Relaxed structures from a DFT study of a Si dangling bond (backed by two C and one N) near the interface of nitrided SiO2 on 4H-SiC(11-20)

They can include metastable forms and reference structures, such as a clean host or a free molecule. Learned potentials proposed many of the starting structures, and made any amorphous part.

A reaction's end (C68H5N12O60Si107, charge +1), relaxed in HSE06:
252
Lattice="10.6618 0 0 0 10.0772 0 0.2082 1.0451 27.3764" pbc="T T T"
Si 2.632 0.168 0.613
C 2.723 2.129 0.581
Si 8.012 0.403 0.74
Si 0.95 2.881 0.653
Si 9.952 5.387 0.691
Si 6.198 7.815 0.726
C 6.302 9.688 0.718
Si 6.263 2.851 0.8
Si 4.59 5.282 0.795
Si 0.938 7.842 0.786
N 7.846 2.149 0.932
N 0.874 4.641 0.871
N 6.21 4.601 0.918
N 4.63 7.032 0.928
N 10.015 7.134 0.919
N 1.006 9.603 0.872
C 0.039 2.126 2.147
C 8.934 4.667 2.134
C 3.619 9.656 2.141
Si 0.075 0.238 2.183
Si 5.375 0.262 2.211
Si 3.58 2.742 2.212
Si 8.91 2.776 2.187
C 3.58 4.639 2.235
Si 1.818 5.272 2.213
Si 7.165 5.283 2.209
C 1.878 7.152 2.233
C 7.208 7.169 2.166
Si 3.649 7.75 2.219
Si 8.982 7.797 2.191
C 8.963 9.699 2.168
C 5.344 2.144 2.261
Si 2.719 0.217 3.716
Si 8.069 0.247 3.738
C 2.691 2.116 3.738
Si 0.917 2.751 3.727
Si 9.822 5.282 3.728
Si 6.3 7.797 3.737
C 6.287 9.689 3.739
C 8.062 2.149 3.762
Si 6.271 2.766 3.769
C 0.933 4.643 3.758
C 6.284 4.659 3.77
Si 4.495 5.273 3.767
C 4.52 7.173 3.777
C 9.833 7.182 3.76
Si 0.959 7.793 3.759
C 0.939 9.685 3.752
Si 0.06 0.239 5.285
Si 5.394 0.239 5.273
C 0.048 2.132 5.284
C 5.38 2.133 5.296
Si 3.599 2.75 5.275
Si 8.939 2.761 5.291
C 3.604 4.64 5.297
C 8.939 4.651 5.279
Si 1.828 5.273 5.285
Si 7.166 5.283 5.291
C 1.844 7.17 5.295
C 7.178 7.177 5.283
Si 3.621 7.796 5.292
Si 8.95 7.8 5.287
C 3.615 9.685 5.271
C 8.946 9.688 5.284
C 2.715 2.132 6.825
C 8.046 2.136 6.833
Si 0.941 2.757 6.813
Si 6.27 2.761 6.82
C 0.942 4.645 6.827
C 6.274 4.65 6.83
Si 4.498 5.277 6.822
Si 9.832 5.281 6.811
C 4.506 7.173 6.832
C 9.839 7.174 6.825
Si 0.952 7.797 6.818
Si 6.281 7.799 6.809
C 0.948 9.685 6.831
C 6.278 9.687 6.817
Si 2.723 10.317 6.811
Si 8.054 10.319 6.815
Si 1.833 5.279 8.35
C 7.174 7.175 8.347
Si 8.948 7.798 8.347
Si 5.388 10.32 8.343
C 5.38 2.137 8.356
C 10.713 2.133 8.36
Si 3.605 2.76 8.357
Si 8.94 2.76 8.356
C 3.608 4.648 8.361
C 8.94 4.647 8.357
Si 7.166 5.283 8.352
C 1.843 7.173 8.354
Si 3.617 7.799 8.357
C 3.612 9.689 8.36
C 8.946 9.687 8.359
Si 10.722 10.317 8.364
C 2.713 2.135 9.911
C 8.04 2.133 9.906
Si 0.939 2.755 9.887
Si 6.263 2.766 9.878
C 0.94 4.644 9.892
C 6.275 4.653 9.894
Si 4.501 5.284 9.884
Si 9.829 5.279 9.881
C 4.514 7.179 9.9
C 9.844 7.172 9.885
Si 0.96 7.796 9.879
Si 6.288 7.801 9.872
C 0.951 9.685 9.921
C 6.281 9.689 9.879
Si 2.727 10.316 9.899
Si 8.056 10.314 9.887
C 5.384 2.148 11.415
C 10.708 2.129 11.438
Si 3.595 2.767 11.441
Si 8.933 2.753 11.417
C 8.925 4.642 11.439
C 3.621 4.658 11.425
Si 1.84 5.273 11.409
Si 7.149 5.291 11.422
C 1.853 7.178 11.406
C 7.183 7.184 11.407
Si 3.636 7.801 11.435
Si 8.967 7.799 11.408
C 8.946 9.693 11.435
Si 5.401 10.323 11.402
C 3.615 9.698 11.45
Si 10.725 10.305 11.464
Si 9.859 5.301 12.923
C 9.892 7.175 12.949
C 6.299 9.695 12.948
C 2.676 2.144 13.034
C 8.001 2.116 13.04
Si 0.923 2.732 12.975
Si 6.224 2.781 12.962
C 0.934 4.629 12.964
C 6.265 4.664 13.006
Si 4.476 5.294 12.978
C 4.558 7.175 13.002
Si 1.006 7.79 12.957
Si 6.321 7.796 12.956
Si 2.717 10.335 12.995
Si 8.076 10.275 12.993
C 0.955 9.682 13.074
N 5.224 2.149 14.246
N 2.019 7.11 14.221
N 10.564 2.012 14.322
Si 9.085 2.857 14.289
N 3.492 4.629 14.294
N 7.327 7.135 14.258
N 9.011 9.578 14.342
Si 1.892 5.38 14.393
Si 8.935 7.81 14.423
Si 5.353 10.462 14.366
Si 3.644 2.881 14.465
C 8.995 4.669 14.544
Si 7.219 5.388 14.453
Si 3.596 7.823 14.464
C 3.659 9.689 14.475
Si 10.604 10.307 14.557
H 3.149 10.042 15.38
O 6.367 10.169 15.584
O 0.923 5.158 15.705
O 9.638 7.101 15.731
H 8.142 1.943 15.841
O 6.482 4.927 15.81
Si 9.999 5.508 15.921
O 4.178 7.309 15.885
O 3.144 2.53 15.987
O 0.437 9.924 16.078
H 8.5 2.524 16.197
O 4.155 4.675 17.106
Si 5.731 5.05 17.225
Si 6.368 10.016 17.17
Si 3.329 3.322 17.411
O 9.545 5.038 17.392
Si 4.613 7.589 17.414
O 5.103 9.119 17.579
O 7.743 9.34 17.601
Si 0.528 9.982 17.724
O 6.395 1.418 17.77
O 5.821 6.566 17.751
O 0.392 1.456 18.116
O 1.896 3.574 18.076
O 6.404 3.992 18.231
O 1.94 9.433 18.276
O 3.397 7.332 18.434
O 4.214 2.509 18.502
O 10.054 9.165 18.547
Si 5.816 2.569 18.722
Si 0.941 2.667 19.021
Si 9.866 5.025 18.988
Si 8.509 9.289 19.02
O 0.425 6.038 19.31
Si 2.735 8.495 19.343
O 10.304 3.535 19.422
O 7.884 8.025 19.796
O 8.602 5.501 19.88
O 8.25 10.598 19.942
O 3.952 9.272 20.056
O 6.299 2.335 20.221
O 1.791 2.172 20.289
O 1.776 7.893 20.494
Si 0.65 6.775 20.744
Si 8.421 6.862 20.768
Si 7.195 1.212 20.972
O 9.89 7.393 21.22
O 6.133 10.153 21.444
Si 4.554 9.767 21.471
O 3.729 1.026 21.798
Si 2.344 1.832 21.758
O 1.018 5.697 21.894
O 7.455 6.616 22.023
O 8.043 1.972 22.119
O 1.175 0.971 22.482
O 4.306 8.589 22.542
O 2.67 3.153 22.635
O 9.674 4.114 22.659
O 6.997 4.223 22.946
Si 8.316 3.28 23.049
Si 0.177 5.149 23.172
Si 6.836 5.8 23.297
O 5.304 6.315 23.558
Si 4.937 7.889 23.851
O 10.186 6.362 23.986
O 6.389 8.534 24.072
Si 1.019 10.848 24.08
Si 2.327 3.389 24.2
O 1.214 4.539 24.234
O 10.132 10.733 24.447
O 1.898 9.591 24.54
O 8.567 2.781 24.572
O 7.697 5.989 24.663
O 1.652 2.062 24.82
O 7.56 10.519 25.029
O 3.601 3.746 25.107
Si 9.101 6.661 25.123
O 3.998 8.232 25.135
O 8.884 8.258 25.058
Si 8.887 1.334 25.204
Si 7.43 8.932 25.211
Si 2.843 9.177 25.78
Si 4.045 3.993 26.636
O 9.54 6.131 26.589
O 6.908 8.402 26.638
O 3.386 10.491 26.63
O 9.16 1.329 26.79
H 0.417 3.617 26.795
O 1.888 8.373 26.809
O 5.593 3.473 26.851
O 4.115 5.617 26.866
H 5.972 11.079 27.204
